Relaxed point defects in Co2HfAl (Fm-3m)

Each is one defect in a periodic cell, named by the atoms that it adds and removes. Nearby atoms may have rearranged, and its site needn't be the most stable one. Unless it was free, the lattice is the bulk crystal's, which may come from another functional.

One Co vacancy (Al16Co31Hf16, net moment 1.9 μB), relaxed in r2SCAN:
63
Lattice="6.09 -6.09 5.9061 6.09 6.09 5.9061 -6.09 6.09 5.9061" pbc="T T T"
Hf 2.953 0.092 2.874
Hf 0.092 2.953 2.874
Al 3.076 3.076 2.992
Co 1.524 -1.512 4.423
Co 4.529 -1.484 4.391
Co -1.512 1.524 4.423
Co 4.557 1.521 4.423
Co -1.484 4.529 4.391
Co 1.521 4.557 4.423
Co 1.523 1.523 4.479
Co 4.606 4.606 4.468
Hf 3.041 -3.039 5.899
Al 3.041 0.004 5.885
Hf -3.039 3.041 5.899
Al 0.004 3.041 5.885
Hf 3.048 3.048 5.921
Al 6.094 3.062 5.911
Al 3.062 6.094 5.911
Co 4.584 -1.539 7.383
Co 7.613 -1.483 7.383
Co 1.523 1.523 7.383
Co 4.57 1.523 7.383
Co 7.613 1.523 7.383
Co 7.613 4.528 7.383
Co -1.539 4.584 7.383
Co 1.523 4.57 7.383
Co 4.584 4.584 7.382
Co -1.483 7.613 7.383
Co 1.523 7.613 7.383
Co 4.528 7.613 7.383
Hf 3.048 -0.003 8.845
Hf -0.003 3.048 8.845
Al 3.062 -3.049 8.854
Al 0.004 0.004 8.88
Al 6.094 -0.017 8.854
Hf 9.141 0.004 8.866
Al 3.041 3.041 8.88
Hf 6.084 3.041 8.866
Al -3.049 3.062 8.854
Al -0.017 6.094 8.854
Hf 3.041 6.084 8.866
Al 6.059 6.059 8.898
Hf 0.004 9.141 8.866
Co 1.521 -1.512 10.343
Co -1.512 1.521 10.343
Co 1.523 1.523 10.286
Co 4.557 1.524 10.343
Co 7.613 1.523 10.336
Co 1.524 4.557 10.343
Co 1.523 7.613 10.336
Co 4.529 4.529 10.374
Al 3.076 -0.031 11.773
Hf 6.094 -0.006 11.806
Al 6.073 3.041 11.818
Al -0.031 3.076 11.773
Hf -0.006 6.094 11.806
Al 3.041 6.073 11.818
Hf 6.087 6.087 11.827
Hf 0.092 0.092 11.891
Hf 2.953 2.953 11.891
Co 4.551 4.551 13.288
Co 7.613 4.565 13.289
Co 4.565 7.613 13.289

One Hf vacancy (Al16Co32Hf15, net moment 1.6 μB), relaxed in r2SCAN:
63
Lattice="6.09 -6.09 5.9061 6.09 6.09 5.9061 -6.09 6.09 5.9061" pbc="T T T"
Co -0.065 0.065 0.112
Co 1.441 -1.441 1.415
Hf -0.099 2.971 2.893
Al 3.015 3.04 2.948
Al 3.052 -3.052 2.991
Al 0.009 -0.009 2.968
Hf 3.029 -0.006 2.954
Al -3.093 3.093 3.009
Co 4.56 -1.528 4.444
Co 1.501 1.527 4.426
Co 4.555 1.523 4.431
Co 1.479 4.537 4.399
Co -1.522 4.566 4.433
Co 1.549 -1.549 4.471
Co -1.53 1.53 4.49
Co -4.638 4.638 4.502
Hf -0.005 0.005 5.931
Al 3.041 -0.006 5.917
Hf 6.086 0.002 5.908
Al -0.008 3.049 5.9
Hf -3.058 3.058 5.934
Hf 3.044 3.059 5.899
Hf 3.119 -3.119 5.991
Co 4.642 4.621 7.311
Co -4.621 7.538 7.311
Co 1.53 -1.53 7.386
Co 4.558 -1.483 7.391
Co 7.588 -1.535 7.388
Co -1.528 1.528 7.4
Co 1.525 1.534 7.386
Co 4.563 1.53 7.387
Co 7.607 1.523 7.394
Co -1.523 4.573 7.394
Co 1.535 4.592 7.388
Co -1.53 7.617 7.387
Co 1.483 7.622 7.391
Hf 3.119 6.189 8.799
Al -0.001 0.001 8.92
Hf 3.022 0.015 8.878
Al 6.08 -0.007 8.859
Hf 9.141 -0.005 8.867
Hf 0.005 3.039 8.867
Al 3.05 3.075 8.854
Hf 6.096 3.061 8.86
Al 0.007 6.1 8.859
Co 4.567 1.535 10.337
Co 7.618 1.53 10.35
Co 1.553 4.611 10.305
Co 4.563 4.589 10.332
Co 1.524 7.612 10.339
Co 10.699 -1.464 10.385
Co -1.464 1.464 10.358
Co 1.464 1.481 10.385
Al 3.041 0.004 11.806
Hf 6.088 0.004 11.814
Al 9.131 -0.014 11.784
Al 0.014 3.049 11.784
Hf 3.031 3.046 11.805
Al 6.096 3.049 11.823
Al 3.041 6.098 11.806
Al -0.004 9.139 11.806
Co 4.556 4.565 13.292
Hf 6.075 3.068 14.784

One Al vacancy (Al15Co32Hf16, net moment 0.8 μB), relaxed in r2SCAN:
63
Lattice="6.09 -6.09 5.9061 6.09 6.09 5.9061 -6.09 6.09 5.9061" pbc="T T T"
Hf 0.009 0.009 0.024
Co 1.531 -1.521 1.486
Co -1.521 1.531 1.486
Hf 3.036 0.029 2.976
Hf 0.029 3.036 2.976
Co 4.565 -1.522 4.43
Co -1.522 4.565 4.43
Co 1.448 1.448 4.494
Co 4.592 4.592 4.502
Hf 3.035 3.035 5.849
Al 3.027 -0.007 5.919
Hf 6.084 0.006 5.901
Al -0.007 3.027 5.919
Hf 0.006 6.084 5.901
Co 1.556 -1.529 7.39
Co 4.569 -1.528 7.39
Co 7.562 -1.515 7.379
Co 1.508 1.508 7.38
Co 4.56 1.523 7.376
Co -1.529 1.556 7.39
Co -1.528 4.569 7.39
Co 1.523 4.56 7.376
Co 4.561 4.561 7.376
Co -1.515 7.562 7.379
Hf 6.089 3.039 8.844
Hf 3.039 6.089 8.844
Al 0.038 0.038 8.905
Hf 3.049 0.008 8.868
Al 6.1 0.001 8.854
Hf 0.008 3.049 8.868
Al 3.047 3.047 8.867
Al 0.001 6.1 8.854
Al 6.076 6.076 8.884
Co 7.607 -1.5 10.335
Co 4.559 1.538 10.348
Co 7.655 1.48 10.294
Co 1.538 4.559 10.348
Co 4.559 4.559 10.294
Co 7.601 4.565 10.345
Co -1.5 7.607 10.335
Co 4.565 7.601 10.345
Co 1.48 7.655 10.294
Co 1.566 1.566 10.382
Al 3.049 0.011 11.819
Al 9.138 -0.003 11.794
Al 0.011 3.049 11.819
Al 6.13 3.007 11.77
Hf 9.139 3.037 11.81
Al 3.007 6.13 11.77
Al -0.003 9.138 11.794
Hf 3.037 9.139 11.81
Hf 3.136 3.136 11.935
Hf 5.989 5.989 11.903
Co 1.54 1.54 13.294
Co 7.592 1.543 13.296
Co 1.543 7.592 13.296
Co 3.038 3.038 14.744
Hf 5.946 3.148 14.694
Hf 3.148 5.946 14.694
Al 9.118 3.049 14.763
Al 3.049 9.118 14.763
Co 7.598 4.564 16.236
Co 4.564 7.598 16.236
